Relaxed point defects in CdInPSe (R3m)

Each is one defect in a periodic cell, named by the atoms that it adds and removes. Nearby atoms may have rearranged, and its site needn't be the most stable one. Unless it was free, the lattice is the bulk crystal's, which may come from another functional.

Mg in place of one In atom (Cd12In11MgP12Se12, charge +1), loosely relaxed in r2SCAN+rVV10:
48
Lattice="-8.4226 2.4314 -6.9843 -2.1056 -8.5099 -6.9843 -10.5282 1.2157 6.9843" pbc="T T T"
P -10.599 -6.119 -11.411
In -10.637 -3.662 -10.74
Se -4.213 -7.247 -8.103
Se -10.559 -3.6 -8.059
Se -6.187 -3.574 -8.07
Se -8.381 -0.026 -8.103
Se -14.509 -3.601 -7.936
Cd -8.364 -4.832 -7.66
Cd -16.661 -4.801 -7.028
Cd -12.539 -4.955 -6.89
Cd -14.648 -1.162 -6.944
Cd -10.473 -1.198 -6.929
Cd -8.784 2.223 -6.89
P -16.964 -4.875 -4.516
P -19.017 -1.317 -4.517
P -12.762 -4.868 -4.423
P -4.326 -4.868 -4.443
P -10.553 -1.259 -4.411
P -6.379 -1.316 -4.443
P -14.745 -1.217 -4.431
P -12.685 2.434 -4.411
Mg -10.902 -6.293 -3.818
In -14.846 -6.088 -3.804
In -16.85 -2.439 -3.766
In -6.384 1.125 -3.756
P -8.692 -5.018 -3.677
In -12.675 -2.469 -3.692
In -4.234 -2.446 -3.662
In -14.795 1.202 -3.691
In -10.611 1.17 -3.664
In -6.36 -6.112 -3.544
In -8.477 -2.452 -3.542
Se -9.747 -5.63 -1.656
Se -6.292 1.161 -1.076
Se -12.581 -2.457 -1.045
Se -4.128 -2.384 -1.026
Se -8.269 -2.255 -0.951
Se -10.562 1.196 -1.041
Se -14.733 1.27 -1.043
Cd -14.671 -3.658 0.031
Cd -10.382 -3.526 -0.044
Cd -12.682 -0.031 0.001
Cd -16.82 0.062 0.031
Cd -4.168 0.036 0.056
Cd -8.456 0.129 0.096
P -12.69 -0.034 2.521
P -8.494 -0.106 2.563
In -10.589 -1.309 3.18

Mg in place of one In atom (Cd23In22MgP23Se23, charge -1), relaxed in r2SCAN+rVV10:
92
Lattice="0 2.4314 13.9686 12.6339 -2.4314 6.9843 10.5282 10.9412 0" pbc="T T T"
P 4.207 -0.005 2.533
P 6.316 3.651 2.53
P 8.417 7.29 2.537
P 10.527 10.948 2.54
In 4.211 2.427 3.285
In 8.422 2.431 3.282
In 6.313 6.08 3.291
In 10.526 6.079 3.289
In 12.625 9.72 3.298
Se 10.535 -1.217 5.931
Se 4.204 2.428 5.924
Se 8.426 2.428 5.929
Se 12.636 2.429 5.929
Se 6.316 6.08 5.936
Se 10.527 6.084 5.931
Se 14.74 6.078 5.939
Se 8.423 9.73 5.928
Se 12.622 9.73 5.932
Se 16.844 9.723 5.931
Cd 2.104 1.215 7.038
Cd 6.312 1.217 6.988
Cd 10.532 1.203 6.986
Cd 14.74 1.208 6.987
Cd 4.209 4.858 6.989
Cd 8.424 4.86 6.99
Cd 12.629 4.859 6.987
Cd 16.851 4.865 6.985
Cd 10.519 8.508 7.036
Cd 14.726 8.516 6.995
Cd 18.959 8.504 6.983
P 2.067 1.196 9.545
P 6.324 1.207 9.518
P 10.535 1.215 9.517
P 14.741 1.216 9.518
P 4.21 4.875 9.518
P 8.415 4.861 9.52
P 12.641 4.862 9.517
P 16.845 4.866 9.516
P 14.734 8.516 9.524
P 18.95 8.506 9.515
P 10.529 8.559 9.544
In 2.117 3.609 10.249
In 8.46 7.307 10.249
In 12.591 7.308 10.248
In 8.426 -0.004 10.271
In 12.635 -0.001 10.286
In 6.309 3.642 10.262
In 14.738 3.647 10.268
In 10.526 3.65 10.26
In 16.83 7.301 10.268
In 21.055 7.291 10.279
In 14.708 10.971 10.251
Mg 10.531 10.945 10.366
Se 8.43 -0.004 12.912
Se 12.632 -0.009 12.918
Se 6.312 3.647 12.912
Se 10.527 3.645 12.91
Se 14.737 3.642 12.914
Se 2.103 3.652 12.914
Se 8.416 7.298 12.914
Se 12.638 7.296 12.914
Se 16.844 7.293 12.915
Se 10.536 10.942 12.925
Se 14.743 10.937 12.914
Cd 4.2 2.424 13.969
Cd 8.418 2.427 13.971
Cd 12.63 2.418 13.977
Cd 6.32 6.082 13.967
Cd 10.526 6.085 13.964
Cd 14.731 6.078 13.969
Cd 18.953 6.085 13.98
Cd 8.448 9.741 13.972
Cd 12.617 9.735 13.978
Cd 16.842 9.729 13.972
Cd 21.051 9.723 14.023
Cd 10.532 13.347 13.977
P 8.423 2.436 16.502
P 12.637 2.424 16.506
P 10.53 6.081 16.497
P 14.736 6.074 16.5
P 18.957 6.084 16.51
P 12.641 9.72 16.51
P 16.839 9.718 16.503
P 21.098 9.707 16.531
In 6.316 1.209 17.25
In 10.52 1.176 17.235
In 12.63 4.848 17.249
In 16.853 4.871 17.249
In 18.982 8.538 17.233
In 14.738 8.502 17.262
Se 16.843 4.864 19.898
Se 18.951 8.503 19.897
